Relaxed structures: I4/mmm In(101) on P63/mmc Zr(0001)

7 cells of In(101) on 7 of Zr(0001), with [3-1-3] along [5-4-10]; the film is strained by −2.1% and −2.8% in the plane and +4.0% along its normal. The learned potential PET-MAD placed the film on the substrate, for up to three pairs of terminations. DFT then relaxed up to 6 Å on each side of the interface, with the rest of the substrate held and the rest of the film rigid, and the same atoms of each slab alone.

The interface (In35Zr35), relaxed in r2SCAN+rVV10:
70
Lattice="-1.6182 8.4082 0 -6.4726 -5.6055 0 0 0 38.4" pbc="T T F"
Zr -6.484 -1.869 7.363
Zr -3.248 -1.869 7.363
Zr -4.866 0.934 7.363
Zr -1.63 0.934 7.363
Zr -6.484 3.737 7.363
Zr -3.248 3.737 7.363
Zr -1.63 6.539 7.363
Zr -6.472 -3.739 9.79
Zr -4.854 -0.936 9.79
Zr -1.617 -0.936 9.79
Zr -6.472 1.866 9.79
Zr -3.236 1.866 9.79
Zr -4.854 4.669 9.79
Zr -1.617 4.669 9.79
Zr -6.473 -1.868 12.398
Zr -3.236 -1.868 12.398
Zr -4.854 0.934 12.398
Zr -1.618 0.934 12.398
Zr -6.473 3.737 12.398
Zr -3.236 3.737 12.398
Zr -1.618 6.54 12.398
Zr -6.469 -3.75 14.991
Zr -1.641 -0.951 14.975
Zr -4.871 -0.93 14.996
Zr -6.478 1.879 14.992
Zr -3.253 1.86 14.98
Zr -1.62 4.648 14.973
Zr -4.878 4.674 15.003
Zr -6.474 -1.897 17.486
Zr -3.24 -1.888 17.505
Zr -4.851 0.913 17.5
Zr -1.632 0.909 17.473
Zr -6.475 3.703 17.524
Zr -3.239 3.708 17.481
Zr -1.631 6.502 17.454
In -4.857 -2.802 20.038
In -6.471 0.01 19.979
In -4.796 2.784 20.042
In -1.583 2.768 20.002
In -3.17 5.548 19.999
In -1.64 8.346 19.993
In -3.212 -0.019 20.057
In -6.42 3.665 22.668
In -4.238 -1.513 22.753
In -1.261 -0.312 22.773
In -3.831 1.691 22.779
In -6.791 0.443 22.883
In -0.825 2.9 22.877
In -3.353 4.878 22.868
In -5.69 -2.387 25.612
In -2.685 -1.186 25.612
In -5.228 0.816 25.612
In -2.223 2.017 25.612
In -7.771 2.818 25.612
In -4.766 4.019 25.612
In -1.76 5.22 25.612
In -3.825 -2.678 28.376
In -6.367 -0.676 28.376
In -3.362 0.526 28.376
In -0.357 1.727 28.376
In -5.905 2.527 28.376
In -2.9 3.729 28.376
In -2.438 6.932 28.376
In -4.976 -4.162 31.151
In -4.513 -0.958 31.151
In -1.508 0.243 31.151
In -7.056 1.044 31.151
In -4.051 2.245 31.151
In -1.046 3.446 31.151
In -3.589 5.448 31.151

The strained slab of I4/mmm In(101) alone (In35), relaxed in r2SCAN+rVV10:
35
Lattice="-1.6182 8.4082 0 -6.4726 -5.6055 0 0 0 25.6" pbc="T T F"
In -3.761 -3.228 7.462
In -6.305 -1.228 7.461
In -3.3 -0.024 7.461
In -0.295 1.175 7.457
In -5.843 1.976 7.458
In -2.837 3.179 7.465
In -2.374 6.381 7.461
In -4.362 -1.422 10.153
In -1.357 -0.22 10.152
In -6.905 0.58 10.152
In -3.9 1.78 10.154
In -0.893 2.981 10.153
In -6.443 3.782 10.151
In -3.437 4.985 10.155
In -5.518 -2.772 12.797
In -2.513 -1.571 12.797
In -5.055 0.431 12.797
In -2.05 1.632 12.797
In -7.598 2.433 12.797
In -4.593 3.634 12.797
In -1.588 4.835 12.797
In -6.657 -4.263 15.561
In -3.652 -3.062 15.561
In -6.195 -1.06 15.561
In -3.19 0.141 15.561
In -5.733 2.143 15.561
In -2.728 3.344 15.561
In -2.265 6.547 15.561
In -4.341 -1.343 18.335
In -1.336 -0.142 18.335
In -6.884 0.659 18.335
In -3.878 1.86 18.335
In -0.873 3.061 18.335
In -6.421 3.862 18.335
In -3.416 5.063 18.335
